Relaxed structures from a DFT study of In on Al's site at the I2 stacking fault on (0001) in AlN (P63mc)

They can include metastable forms and reference structures, such as a clean host or a free molecule. Learned potentials proposed many of the starting structures, and made any amorphous part.

A guest at one site (Al119InN120), relaxed in r2SCAN:
240
Lattice="9.3213 -5.3817 0 0 10.7633 0 -1.5536 -0.8969 24.9637" pbc="T T T"
N 4.662 -2.69 1.864
N 7.769 -2.691 1.863
N 0.001 0 1.865
N 3.108 0 1.864
N 6.215 0 1.863
N 1.554 2.691 1.864
N 4.66 2.691 1.863
N 7.768 2.691 1.864
N 0.001 5.382 1.864
N 3.107 5.382 1.863
N 6.215 5.382 1.864
N 1.554 8.074 1.863
Al 6.216 -3.588 2.456
Al 1.554 -0.896 2.458
Al 4.661 -0.897 2.458
Al 7.769 -0.897 2.456
Al 0.001 1.794 2.458
Al 3.108 1.794 2.458
Al 6.214 1.794 2.456
Al 1.554 4.485 2.458
Al 4.661 4.484 2.456
Al 7.769 4.485 2.458
Al 0.001 7.176 2.456
Al 3.108 7.176 2.456
N 6.216 -3.588 4.35
N 7.769 -0.898 4.349
N 6.214 1.794 4.349
N 4.661 4.484 4.349
N 0.001 7.177 4.35
N 3.107 7.177 4.349
N 1.554 -0.896 4.354
N 4.662 -0.897 4.353
N 0.001 1.794 4.354
N 3.107 1.794 4.354
N 1.554 4.485 4.353
N 7.768 4.485 4.353
Al 4.662 -2.693 4.943
Al 7.768 -2.69 4.946
Al 0 0 4.947
Al 3.108 0 4.947
Al 6.217 0.001 4.943
Al 1.554 2.692 4.947
Al 4.661 2.691 4.946
Al 7.768 2.689 4.943
Al -0.001 5.384 4.943
Al 3.109 5.384 4.943
Al 6.213 5.382 4.943
Al 1.554 8.073 4.946
N 4.664 -2.696 6.835
N 7.769 -2.691 6.841
N -0.002 -0.001 6.844
N 3.111 -0.001 6.844
N 6.221 0 6.836
N 1.554 2.694 6.844
N 4.661 2.691 6.841
N 7.766 2.686 6.835
N -0.002 5.387 6.835
N 3.111 5.387 6.836
N 6.209 5.382 6.835
N 1.554 8.073 6.841
Al 6.217 -3.591 7.436
Al 1.554 -0.897 7.435
Al 4.672 -0.903 7.422
Al 7.772 -0.897 7.436
Al 0 1.794 7.435
Al 3.108 1.794 7.436
Al 6.213 1.791 7.436
Al 1.554 4.497 7.422
Al 4.658 4.485 7.436
Al 7.758 4.479 7.422
Al -0.001 7.179 7.436
Al 3.11 7.179 7.436
N 6.223 -3.595 9.333
N 1.554 -0.892 9.334
N 4.687 -0.912 9.308
N 7.779 -0.899 9.333
N 0.005 1.792 9.334
N 3.104 1.792 9.334
N 6.207 1.786 9.333
N 1.554 4.515 9.308
N 4.651 4.482 9.333
N 7.742 4.47 9.308
N -0.002 7.186 9.333
N 3.111 7.186 9.333
Al 4.673 -2.695 9.928
Al 7.774 -2.694 9.932
Al -0.03 -0.018 9.892
Al 3.139 -0.018 9.892
Al 6.224 -0.008 9.928
Al 1.554 2.727 9.892
Al 4.656 2.688 9.932
Al 7.757 2.687 9.928
Al 0.003 5.394 9.928
Al 3.106 5.394 9.928
Al 6.205 5.374 9.928
Al 1.554 8.079 9.932
N 4.687 -2.711 11.839
N 7.775 -2.695 11.845
N -0.166 -0.096 11.773
N 3.275 -0.096 11.773
N 6.245 -0.012 11.839
N 4.655 2.687 11.845
N 7.743 2.671 11.839
N 1.554 2.884 11.773
N -0.004 5.414 11.839
N 3.113 5.414 11.839
N 6.185 5.37 11.839
N 1.554 8.081 11.845
Al 7.721 -4.491 12.448
Al 3.137 -1.831 12.448
In 1.554 0.897 12.442
Al 4.709 0.89 12.448
Al -0.017 3.632 12.448
Al 3.126 3.632 12.448
Al -0.029 8.932 12.448
Al 6.222 -1.798 12.452
Al 7.768 0.897 12.453
Al 6.208 3.584 12.452
Al 1.554 6.287 12.452
Al 4.661 6.279 12.453
N 7.767 -4.482 14.362
N 3.107 -1.796 14.362
N 6.213 -1.793 14.364
N 4.663 0.9 14.362
N 7.768 0.897 14.365
N -0.002 3.588 14.362
N 3.111 3.588 14.362
N 6.217 3.589 14.364
N 1.554 6.277 14.364
N 4.661 6.279 14.365
N 0.002 8.967 14.362
N 1.554 0.897 14.567
Al 6.212 -3.586 14.974
Al 1.554 -0.921 15.012
Al 4.659 -0.895 14.972
Al 7.766 -0.895 14.974
Al -0.02 1.806 15.012
Al 3.129 1.806 15.012
Al 6.218 1.796 14.974
Al 1.554 4.482 14.972
Al 4.664 4.487 14.974
Al 7.771 4.486 14.972
Al 0 7.172 14.974
Al 3.108 7.172 14.974
N 6.213 -3.587 16.869
N 1.554 -0.915 16.9
N 4.66 -0.896 16.87
N 7.767 -0.895 16.869
N -0.016 1.804 16.9
N 3.124 1.804 16.9
N 6.217 1.795 16.869
N 1.554 4.483 16.87
N 4.663 4.487 16.869
N 7.77 4.486 16.87
N 0 7.174 16.869
N 3.108 7.174 16.869
Al 7.761 -4.485 17.476
Al 3.112 -1.799 17.476
Al 6.214 -1.793 17.465
Al 1.554 0.897 17.454
Al 4.669 0.896 17.476
Al 7.768 0.897 17.465
Al -0.002 3.595 17.476
Al 3.111 3.595 17.476
Al 6.215 3.588 17.465
Al 1.554 6.278 17.465
Al 4.661 6.279 17.465
Al -0.004 8.964 17.476
N 7.764 -4.487 19.368
N 3.112 -1.796 19.368
N 6.216 -1.794 19.361
N 1.554 0.897 19.358
N 4.665 0.895 19.368
N 7.769 0.897 19.361
N 0.001 3.593 19.368
N 3.108 3.593 19.368
N 6.214 3.588 19.361
N 1.554 6.28 19.361
N 4.661 6.279 19.361
N -0.003 8.967 19.368
Al 6.213 -3.587 19.958
Al 1.554 -0.896 19.952
Al 4.664 -0.898 19.96
Al 7.767 -0.896 19.958
Al 0.001 1.794 19.952
Al 3.107 1.794 19.952
Al 6.216 1.795 19.958
Al 1.554 4.488 19.96
Al 4.663 4.486 19.958
Al 7.766 4.484 19.96
Al 0 7.174 19.958
Al 3.108 7.174 19.958
N 1.554 -0.897 21.849
N 0.001 1.794 21.849
N 3.108 1.794 21.849
N 6.214 -3.587 21.852
N 4.662 -0.897 21.854
N 7.767 -0.896 21.852
N 6.216 1.795 21.852
N 1.554 4.486 21.854
N 4.663 4.485 21.852
N 7.768 4.485 21.853
N 0.001 7.175 21.852
N 3.108 7.175 21.852
Al 7.769 -4.484 22.444
Al 3.107 -1.794 22.444
Al 6.215 -1.794 22.447
Al 1.554 0.897 22.443
Al 4.661 0.898 22.444
Al 7.769 0.897 22.447
Al 0 3.587 22.444
Al 3.108 3.588 22.444
Al 6.215 3.588 22.447
Al 1.554 6.279 22.447
Al 4.661 6.279 22.447
Al 0.001 8.97 22.444
N 7.769 -4.484 24.339
N 3.107 -1.794 24.339
N 6.215 -1.794 24.341
N 1.554 0.897 24.338
N 4.661 0.897 24.339
N 7.769 0.897 24.341
N 0.001 3.588 24.339
N 3.108 3.588 24.339
N 6.215 3.588 24.341
N 1.554 6.279 24.341
N 4.661 6.279 24.341
N 0.001 8.97 24.339
Al 3.108 -3.587 24.933
Al 6.216 -3.588 24.933
Al -1.552 -0.896 24.933
Al 1.554 -0.896 24.933
Al 4.661 -0.897 24.932
Al 0.001 1.794 24.933
Al 3.107 1.794 24.932
Al 6.215 1.794 24.933
Al -1.552 4.485 24.933
Al 1.554 4.485 24.932
Al 4.661 4.485 24.933
Al 0.001 7.177 24.933

A guest at one site (Al119InN120), relaxed in r2SCAN:
240
Lattice="9.3213 -5.3817 0 0 10.7633 0 -1.5536 -0.8969 24.9637" pbc="T T T"
N 4.661 -2.691 1.856
N 7.769 -2.691 1.861
N 0 0 1.863
N 3.106 -0.001 1.861
N 6.214 0 1.857
N 1.552 2.69 1.861
N 4.661 2.691 1.856
N 7.767 2.692 1.862
N 0 5.381 1.856
N 3.107 5.381 1.857
N 6.215 5.381 1.862
N 1.554 8.074 1.861
Al 6.213 -3.587 2.451
Al 1.553 -0.897 2.458
Al 4.662 -0.898 2.451
Al 7.768 -0.896 2.451
Al 0 1.793 2.458
Al 3.108 1.794 2.451
Al 6.213 1.793 2.451
Al 1.553 4.486 2.451
Al 4.659 4.483 2.451
Al 7.769 4.485 2.458
Al 0 7.174 2.451
Al 3.109 7.175 2.451
N 6.211 -3.586 4.343
N 4.663 -0.899 4.344
N 7.768 -0.894 4.344
N 3.11 1.795 4.343
N 6.211 1.793 4.344
N 1.553 4.487 4.344
N 4.658 4.482 4.344
N 0 7.172 4.343
N 3.11 7.174 4.344
N 1.553 -0.897 4.357
N 0 1.792 4.357
N 7.769 4.485 4.357
Al 4.66 -2.691 4.943
Al 7.762 -2.687 4.935
Al 3.114 0.003 4.935
Al 6.214 0 4.941
Al 1.56 2.695 4.935
Al 4.662 2.691 4.943
Al 7.767 2.683 4.935
Al 0 5.38 4.943
Al 3.107 5.381 4.941
Al 6.207 5.385 4.935
Al 1.554 8.065 4.935
Al 0 0 4.958
N 4.659 -2.69 6.841
N 7.755 -2.681 6.825
N 3.122 0.006 6.825
N 6.214 0 6.834
N 1.566 2.7 6.825
N 4.663 2.691 6.841
N 7.766 2.675 6.825
N 0 5.379 6.841
N 3.107 5.381 6.834
N 6.2 5.387 6.825
N 1.556 8.056 6.825
N 0 0 6.872
Al 6.214 -3.588 7.432
Al 1.586 -0.916 7.406
Al 4.668 -0.897 7.436
Al 7.765 -0.892 7.436
Al 0 1.83 7.406
Al 3.108 1.794 7.432
Al 6.211 1.788 7.436
Al 1.557 4.49 7.436
Al 4.654 4.484 7.436
Al 7.736 4.466 7.406
Al 0 7.175 7.432
Al 3.111 7.169 7.436
N 6.221 -3.592 9.335
N 1.72 -0.993 9.276
N 4.69 -0.905 9.335
N 7.761 -0.868 9.335
N 3.101 1.79 9.335
N 6.193 1.772 9.335
N 0 1.985 9.276
N 7.603 4.389 9.276
N 1.562 4.514 9.335
N 4.632 4.476 9.335
N 0 7.183 9.335
N 3.129 7.154 9.335
Al 4.666 -2.694 9.931
Al 7.749 -2.649 9.934
In 0 0 9.943
Al 3.154 -0.005 9.934
Al 6.215 0 9.94
Al 1.573 2.733 9.934
Al 4.656 2.687 9.931
Al 7.741 2.653 9.934
Al 0 5.387 9.931
Al 3.107 5.381 9.94
Al 6.168 5.377 9.934
Al 1.581 8.034 9.934
N 4.658 -2.689 11.845
N 7.764 -2.692 11.849
N 3.109 0.004 11.849
N 1.558 2.69 11.849
N 4.664 2.692 11.845
N 7.771 2.687 11.849
N 0 5.378 11.845
N 6.213 5.386 11.849
N 1.551 8.069 11.849
N 6.215 0 11.852
N 3.107 5.381 11.852
N 0 0 12.059
Al 7.747 -4.473 12.505
Al 3.105 -1.793 12.455
Al 6.21 -1.793 12.46
Al 1.575 0.909 12.505
Al 4.664 0.9 12.46
Al 7.77 0.892 12.46
Al 0 3.584 12.455
Al 3.112 3.589 12.46
Al 6.217 3.589 12.455
Al 1.552 6.273 12.46
Al 4.657 6.282 12.46
Al 0 8.945 12.505
N 7.753 -4.476 14.404
N 3.104 -1.792 14.365
N 6.21 -1.793 14.368
N 1.568 0.905 14.404
N 4.663 0.9 14.368
N 7.769 0.893 14.368
N 0 3.584 14.365
N 3.111 3.589 14.368
N 6.217 3.589 14.365
N 1.552 6.274 14.368
N 4.658 6.282 14.368
N 0 8.952 14.404
Al 6.203 -3.581 14.99
Al 1.554 -0.897 14.986
Al 4.658 -0.894 14.974
Al 7.766 -0.901 14.974
Al 0 1.795 14.986
Al 3.118 1.8 14.99
Al 6.218 1.795 14.974
Al 1.555 4.481 14.974
Al 4.663 4.488 14.974
Al 7.767 4.484 14.986
Al 0 7.163 14.99
Al 3.103 7.176 14.974
N 6.208 -3.584 16.88
N 1.555 -0.898 16.879
N 4.659 -0.895 16.87
N 7.767 -0.899 16.869
N 0 1.795 16.879
N 3.113 1.797 16.88
N 6.216 1.794 16.869
N 1.554 4.483 16.87
N 4.661 4.486 16.869
N 7.766 4.484 16.878
N 0 7.169 16.88
N 3.105 7.176 16.87
Al 7.765 -4.483 17.466
Al 3.108 -1.794 17.467
Al 6.212 -1.792 17.468
Al 1.556 0.898 17.466
Al 4.663 0.897 17.468
Al 7.766 0.894 17.468
Al 0 3.589 17.467
Al 3.109 3.59 17.468
Al 6.213 3.587 17.467
Al 1.554 6.276 17.468
Al 4.658 6.279 17.468
Al 0 8.967 17.466
N 7.767 -4.484 19.361
N 3.108 -1.795 19.361
N 6.214 -1.793 19.362
N 1.554 0.897 19.361
N 4.662 0.896 19.362
N 7.766 0.896 19.361
N 0 3.589 19.361
N 3.107 3.589 19.362
N 6.213 3.587 19.361
N 1.554 6.278 19.362
N 4.659 6.278 19.361
N 0 8.969 19.361
Al 6.214 -3.588 19.953
Al 1.553 -0.897 19.953
Al 4.661 -0.897 19.956
Al 7.767 -0.897 19.956
Al 0 1.794 19.953
Al 3.107 1.794 19.954
Al 6.214 1.794 19.956
Al 1.554 4.485 19.956
Al 4.661 4.485 19.956
Al 7.767 4.485 19.953
Al 0 7.175 19.953
Al 3.107 7.175 19.956
N 6.214 -3.588 21.848
N 1.553 -0.897 21.848
N 4.66 -0.897 21.849
N 7.768 -0.897 21.85
N 0 1.794 21.848
N 3.107 1.794 21.848
N 6.214 1.794 21.849
N 1.553 4.484 21.849
N 4.661 4.485 21.849
N 7.767 4.485 21.848
N 0 7.175 21.848
N 3.107 7.175 21.85
Al 7.768 -4.485 22.441
Al 3.106 -1.794 22.442
Al 6.214 -1.794 22.442
Al 1.553 0.897 22.441
Al 4.661 0.897 22.442
Al 7.768 0.897 22.442
Al 0 3.587 22.442
Al 3.107 3.588 22.442
Al 6.215 3.588 22.443
Al 1.553 6.279 22.442
Al 4.661 6.279 22.442
Al 0 8.969 22.441
N 7.768 -4.485 24.336
N 3.106 -1.794 24.335
N 6.214 -1.795 24.335
N 1.553 0.896 24.336
N 4.661 0.897 24.336
N 7.768 0.897 24.337
N 0 3.587 24.335
N 3.108 3.588 24.335
N 6.215 3.588 24.337
N 1.553 6.279 24.335
N 4.661 6.278 24.337
N -0.001 8.97 24.336
Al 6.215 -3.588 24.93
Al 1.553 -0.897 24.93
Al 4.66 -0.897 24.928
Al 7.768 -0.897 24.927
Al -0.001 1.793 24.93
Al 3.107 1.794 24.927
Al 6.214 1.795 24.93
Al 1.553 4.485 24.928
Al 4.661 4.484 24.93
Al 7.768 4.485 24.931
Al 0 7.176 24.93
Al 3.107 7.176 24.927

A guest at one site (Al119InN120), relaxed in r2SCAN:
240
Lattice="9.3213 -5.3817 0 0 10.7633 0 -1.5536 -0.8969 24.9637" pbc="T T T"
N 4.661 -2.691 1.869
N 7.768 -2.691 1.868
N 0.001 0 1.869
N 3.108 0 1.867
N 6.215 0 1.867
N 1.554 2.691 1.867
N 4.661 2.691 1.866
N 7.768 2.691 1.867
N 0 5.382 1.869
N 3.108 5.382 1.867
N 6.215 5.382 1.867
N 1.554 8.073 1.868
Al 6.215 -3.588 2.461
Al 1.554 -0.897 2.461
Al 4.661 -0.897 2.461
Al 7.768 -0.897 2.461
Al 0.001 1.794 2.461
Al 3.108 1.794 2.46
Al 6.215 1.794 2.46
Al 1.555 4.485 2.461
Al 4.661 4.485 2.46
Al 7.768 4.484 2.461
Al 0 7.176 2.461
Al 3.108 7.175 2.461
N 6.215 -3.588 4.354
N 1.554 -0.897 4.355
N 4.662 -0.897 4.355
N 7.769 -0.897 4.356
N 0.001 1.794 4.355
N 3.108 1.794 4.354
N 6.215 1.794 4.355
N 1.555 4.485 4.355
N 4.661 4.485 4.355
N 7.768 4.484 4.355
N 0 7.176 4.354
N 3.108 7.176 4.356
Al 4.662 -2.691 4.948
Al 7.768 -2.692 4.948
Al 0 0 4.949
Al 3.108 0 4.948
Al 6.215 0 4.949
Al 1.554 2.691 4.948
Al 4.661 2.691 4.948
Al 7.768 2.69 4.948
Al 0.001 5.382 4.948
Al 3.108 5.382 4.949
Al 6.214 5.382 4.948
Al 1.553 8.073 4.948
N 4.663 -2.69 6.842
N 7.768 -2.692 6.842
N -0.001 -0.001 6.844
N 3.108 0 6.842
N 6.216 -0.001 6.844
N 1.554 2.691 6.842
N 4.661 2.691 6.842
N 7.769 2.689 6.842
N 0.002 5.383 6.842
N 3.108 5.383 6.844
N 6.213 5.383 6.842
N 1.553 8.073 6.842
Al 6.215 -3.588 7.439
Al 1.554 -0.897 7.435
Al 4.662 -0.897 7.435
Al 7.772 -0.899 7.434
Al 0 1.794 7.435
Al 3.108 1.794 7.435
Al 6.215 1.794 7.435
Al 1.554 4.485 7.435
Al 4.661 4.485 7.435
Al 7.765 4.483 7.434
Al 0.001 7.176 7.439
Al 3.108 7.18 7.434
N 6.215 -3.588 9.337
N 1.553 -0.895 9.33
N 4.663 -0.895 9.33
N 7.778 -0.902 9.327
N 0.001 1.792 9.33
N 3.108 1.794 9.33
N 6.214 1.792 9.33
N 1.556 4.485 9.33
N 4.659 4.485 9.33
N 7.759 4.479 9.327
N 0.001 7.176 9.337
N 3.108 7.186 9.327
Al 4.662 -2.686 9.93
Al 7.772 -2.694 9.93
Al -0.01 -0.006 9.913
Al 3.108 0 9.922
Al 6.225 -0.006 9.913
Al 1.554 2.691 9.922
Al 4.661 2.691 9.922
Al 7.764 2.688 9.93
Al 0.005 5.38 9.93
Al 3.108 5.394 9.913
Al 6.21 5.38 9.93
Al 1.554 8.077 9.93
N 4.663 -2.68 11.839
N 7.777 -2.698 11.839
N -0.025 -0.015 11.81
N 3.108 0.005 11.834
N 6.24 -0.015 11.81
N 1.558 2.688 11.834
N 4.657 2.688 11.834
N 7.76 2.683 11.839
N 0.011 5.378 11.839
N 3.108 5.411 11.81
N 6.204 5.378 11.839
N 1.552 8.084 11.839
Al 7.759 -4.493 12.444
Al 3.108 -1.785 12.45
Al 6.227 -1.798 12.444
Al 1.523 0.879 12.406
Al 4.692 0.879 12.406
Al 7.778 0.889 12.444
Al 0.008 3.583 12.45
Al 3.108 3.623 12.406
Al 6.207 3.583 12.45
Al 1.557 6.291 12.444
Al 4.659 6.291 12.444
Al -0.011 8.966 12.444
N 1.387 0.8 14.282
N 4.828 0.8 14.282
N 3.108 3.781 14.282
N 7.738 -4.498 14.355
N 3.108 -1.782 14.363
N 6.242 -1.814 14.355
N 7.799 0.884 14.355
N 0.011 3.582 14.363
N 6.205 3.582 14.363
N 1.55 6.312 14.355
N 4.665 6.312 14.355
N -0.026 8.949 14.354
In 3.107 1.794 14.947
Al 6.215 -3.588 14.967
Al 1.521 -0.931 14.962
Al 4.694 -0.931 14.962
Al 7.778 -0.903 14.966
Al -0.045 1.782 14.962
Al 6.261 1.782 14.962
Al 1.541 4.53 14.962
Al 4.674 4.53 14.962
Al 7.759 4.479 14.966
Al 0.001 7.176 14.967
Al 3.108 7.187 14.966
N 6.215 -3.588 16.867
N 1.55 -0.895 16.864
N 4.666 -0.895 16.864
N 7.772 -0.899 16.866
N 0 1.789 16.864
N 6.215 1.789 16.864
N 1.558 4.487 16.864
N 4.657 4.487 16.864
N 7.765 4.483 16.866
N 0.001 7.176 16.867
N 3.108 7.18 16.866
N 3.108 1.794 17.062
Al 7.765 -4.487 17.464
Al 3.108 -1.788 17.461
Al 6.219 -1.796 17.464
Al 1.534 0.885 17.509
Al 4.682 0.885 17.509
Al 7.772 0.894 17.464
Al 0.005 3.585 17.461
Al 3.108 3.612 17.509
Al 6.21 3.585 17.461
Al 1.555 6.283 17.464
Al 4.661 6.283 17.464
Al -0.003 8.968 17.464
N 7.766 -4.485 19.36
N 3.108 -1.791 19.36
N 6.216 -1.795 19.36
N 1.539 0.888 19.394
N 4.677 0.888 19.394
N 7.77 0.896 19.36
N 0.003 3.587 19.36
N 3.108 3.606 19.394
N 6.213 3.587 19.36
N 1.554 6.281 19.36
N 4.662 6.281 19.36
N -0.001 8.968 19.36
Al 6.215 -3.588 19.956
Al 1.551 -0.904 19.968
Al 4.664 -0.904 19.968
Al 7.769 -0.897 19.956
Al -0.007 1.795 19.968
Al 3.108 1.794 19.951
Al 6.223 1.795 19.968
Al 1.549 4.491 19.968
Al 4.666 4.491 19.968
Al 7.767 4.484 19.956
Al 0.001 7.176 19.956
Al 3.108 7.177 19.956
N 6.215 -3.588 21.852
N 1.554 -0.902 21.86
N 4.661 -0.902 21.86
N 7.768 -0.897 21.852
N -0.004 1.796 21.86
N 3.108 1.794 21.852
N 6.219 1.796 21.86
N 1.55 4.487 21.86
N 4.665 4.487 21.86
N 7.769 4.485 21.852
N 0.001 7.176 21.852
N 3.108 7.175 21.852
Al 7.767 -4.485 22.45
Al 6.216 -1.795 22.45
Al 1.554 0.897 22.445
Al 4.661 0.897 22.445
Al 3.108 3.588 22.445
Al 1.554 6.28 22.45
Al 3.108 -1.797 22.452
Al 7.77 0.896 22.45
Al -0.002 3.589 22.452
Al 6.217 3.589 22.452
Al 4.662 6.28 22.45
Al -0.001 8.968 22.45
N 7.767 -4.486 24.344
N 3.108 -1.795 24.345
N 6.216 -1.794 24.344
N 1.554 0.897 24.341
N 4.661 0.897 24.341
N 7.769 0.896 24.344
N 0 3.588 24.345
N 3.108 3.588 24.341
N 6.216 3.588 24.345
N 1.554 6.28 24.344
N 4.661 6.28 24.344
N -0.001 8.969 24.344
Al 6.215 -3.588 24.938
Al 1.554 -0.897 24.936
Al 4.662 -0.897 24.936
Al 0.001 1.793 24.936
Al 3.108 1.794 24.934
Al 6.215 1.793 24.936
Al -1.553 4.485 24.939
Al 1.555 4.485 24.936
Al 4.661 4.485 24.936
Al 7.768 4.485 24.939
Al 0.001 7.176 24.938
Al 3.108 7.176 24.939

A guest at one site (Al119InN120), relaxed in r2SCAN:
240
Lattice="9.3213 -5.3817 0 0 10.7633 0 -1.5536 -0.8969 24.9637" pbc="T T T"
N -0.003 -0.002 1.85
N 6.217 -0.002 1.85
N 3.107 5.384 1.85
N 4.66 -2.695 1.852
N 7.765 -2.689 1.852
N 3.107 0 1.864
N 1.554 2.69 1.864
N 4.66 2.69 1.864
N 7.771 2.692 1.852
N -0.003 5.382 1.852
N 6.218 5.382 1.852
N 1.554 8.068 1.852
Al 6.214 -3.588 2.449
Al 1.547 -0.902 2.443
Al 4.667 -0.902 2.443
Al -0.007 1.79 2.443
Al 6.222 1.79 2.443
Al 1.553 4.492 2.443
Al 4.662 4.492 2.443
Al 0 7.175 2.449
Al 7.768 -0.898 2.452
Al 3.107 1.793 2.463
Al 7.768 4.484 2.452
Al 3.107 7.175 2.452
N 6.214 -3.588 4.342
N 1.54 -0.908 4.331
N 4.674 -0.908 4.332
N 7.769 -0.898 4.349
N -0.015 1.787 4.331
N 6.23 1.787 4.331
N 1.552 4.501 4.331
N 4.663 4.501 4.331
N 7.767 4.483 4.349
N 0 7.175 4.342
N 3.107 7.176 4.349
N 3.107 1.793 4.375
Al 4.664 -2.698 4.944
Al 7.761 -2.691 4.944
Al 0.001 0 4.942
Al 3.107 -0.037 4.91
Al 6.214 0 4.942
Al 1.522 2.708 4.91
Al 4.692 2.708 4.91
Al 7.775 2.69 4.944
Al -0.003 5.387 4.944
Al 3.107 5.38 4.942
Al 6.218 5.387 4.944
Al 1.551 8.066 4.944
N 4.668 -2.723 6.843
N 7.738 -2.682 6.843
N 3.107 -0.192 6.777
N 0.01 0.005 6.846
N 6.204 0.005 6.846
N 7.798 2.7 6.843
N 1.388 2.786 6.777
N 4.827 2.786 6.777
N -0.023 5.402 6.843
N 3.107 5.369 6.846
N 6.238 5.402 6.843
N 1.547 8.041 6.843
Al 6.214 -3.588 7.447
Al 1.541 -0.941 7.441
Al 4.674 -0.941 7.441
Al 7.76 -0.893 7.439
Al -0.044 1.804 7.441
In 3.107 1.793 7.44
Al 6.259 1.804 7.441
Al 1.522 4.517 7.441
Al 4.692 4.517 7.441
Al 7.776 4.489 7.439
Al 0 7.175 7.447
Al 3.107 7.166 7.439
N 6.214 -3.588 9.347
N 1.558 -0.9 9.345
N 4.657 -0.9 9.345
N 7.763 -0.895 9.341
N 0 1.798 9.345
N 6.215 1.798 9.345
N 1.549 4.482 9.345
N 4.666 4.482 9.345
N 7.773 4.487 9.341
N 0 7.175 9.347
N 3.107 7.169 9.341
N 3.107 1.793 9.548
Al 4.659 -2.697 9.943
Al 7.764 -2.687 9.943
Al 0.005 0.002 9.939
Al 6.21 0.002 9.939
Al 7.772 2.695 9.943
Al -0.005 5.382 9.943
Al 3.107 5.376 9.939
Al 6.22 5.382 9.943
Al 1.556 8.066 9.943
Al 3.107 -0.025 9.993
Al 1.533 2.702 9.993
Al 4.682 2.702 9.993
N 0.004 0.002 11.85
N 6.211 0.002 11.85
N 3.107 5.376 11.85
N 4.659 -2.696 11.852
N 7.765 -2.688 11.852
N 3.107 -0.017 11.89
N 1.539 2.698 11.89
N 4.675 2.698 11.89
N 7.771 2.694 11.852
N -0.004 5.382 11.852
N 6.219 5.382 11.852
N 1.556 8.067 11.852
Al 7.771 -4.482 12.458
Al 3.107 -1.808 12.476
Al 6.21 -1.793 12.458
Al 1.553 0.896 12.474
Al 4.662 0.896 12.474
Al 7.765 0.899 12.458
Al -0.011 3.594 12.476
Al 3.107 3.588 12.474
Al 6.226 3.594 12.476
Al 1.553 6.274 12.458
Al 4.662 6.274 12.458
Al 0.005 8.97 12.458
N 7.77 -4.484 14.366
N 3.107 -1.802 14.378
N 6.212 -1.794 14.366
N 1.553 0.896 14.378
N 4.662 0.896 14.379
N 7.766 0.898 14.366
N -0.006 3.591 14.378
N 3.107 3.588 14.379
N 6.221 3.591 14.378
N 1.553 6.275 14.366
N 4.662 6.275 14.366
N 0.003 8.969 14.366
Al 6.215 -3.589 14.972
Al 1.555 -0.899 14.978
Al 4.66 -0.9 14.978
Al 7.763 -0.895 14.977
Al -0.001 1.795 14.978
Al 3.107 1.793 14.981
Al 6.216 1.795 14.978
Al 1.552 4.484 14.978
Al 4.663 4.484 14.978
Al 7.773 4.487 14.977
Al 0 7.175 14.972
Al 3.107 7.169 14.977
N 6.215 -3.589 16.867
N 1.554 -0.899 16.871
N 4.661 -0.899 16.871
N 7.766 -0.896 16.87
N 0 1.794 16.871
N 3.107 1.793 16.873
N 6.215 1.794 16.871
N 1.553 4.484 16.871
N 4.662 4.484 16.871
N 7.771 4.485 16.87
N 0 7.175 16.867
N 3.107 7.172 16.87
Al 7.768 -4.485 17.463
Al 3.107 -1.796 17.463
Al 6.214 -1.795 17.464
Al 1.553 0.896 17.464
Al 4.661 0.896 17.463
Al 7.768 0.897 17.463
Al -0.001 3.588 17.463
Al 3.107 3.587 17.463
Al 6.216 3.588 17.463
Al 1.553 6.278 17.464
Al 4.662 6.278 17.463
Al 0.001 8.968 17.463
N 7.768 -4.485 19.357
N 3.107 -1.795 19.357
N 6.214 -1.795 19.357
N 1.554 0.896 19.357
N 4.661 0.896 19.357
N 7.769 0.896 19.357
N 0 3.587 19.357
N 3.107 3.587 19.357
N 6.215 3.587 19.357
N 1.554 6.278 19.357
N 4.661 6.278 19.357
N 0.001 8.969 19.357
Al 7.768 -0.898 19.95
Al 6.214 1.793 19.95
Al 4.661 4.484 19.95
Al 3.108 7.175 19.95
Al 6.215 -3.589 19.951
Al 1.554 -0.898 19.951
Al 4.661 -0.898 19.95
Al 0 1.793 19.951
Al 3.107 1.793 19.951
Al 1.554 4.484 19.95
Al 7.769 4.484 19.951
Al 0 7.175 19.951
N 6.215 -3.589 21.844
N 1.554 -0.897 21.845
N 4.66 -0.897 21.844
N 7.769 -0.898 21.843
N 0.001 1.793 21.845
N 3.107 1.793 21.845
N 6.214 1.793 21.843
N 1.554 4.483 21.844
N 4.66 4.484 21.843
N 7.769 4.484 21.845
N 0 7.176 21.844
N 3.108 7.175 21.843
Al 7.769 -4.485 22.439
Al 3.107 -1.794 22.438
Al 6.215 -1.795 22.436
Al 1.554 0.896 22.44
Al 4.66 0.897 22.438
Al 7.768 0.896 22.436
Al 0 3.586 22.438
Al 3.108 3.586 22.438
Al 6.214 3.587 22.435
Al 1.554 6.278 22.436
Al 4.661 6.278 22.436
Al 0.001 8.969 22.439
N 7.769 -4.485 24.333
N 3.106 -1.794 24.333
N 6.215 -1.795 24.328
N 1.554 0.896 24.335
N 4.66 0.897 24.333
N 7.768 0.896 24.329
N 0 3.586 24.333
N 3.108 3.586 24.333
N 6.214 3.587 24.328
N 1.554 6.278 24.328
N 4.661 6.278 24.329
N 0.001 8.969 24.333
Al 6.213 -3.587 24.923
Al 1.554 -0.897 24.93
Al 4.662 -0.898 24.922
Al 7.766 -0.897 24.923
Al 0.001 1.793 24.93
Al 3.107 1.793 24.93
Al 6.216 1.794 24.923
Al 1.554 4.486 24.922
Al 4.663 4.484 24.923
Al 7.767 4.483 24.922
Al 0.001 7.173 24.923
Al 3.107 7.173 24.923
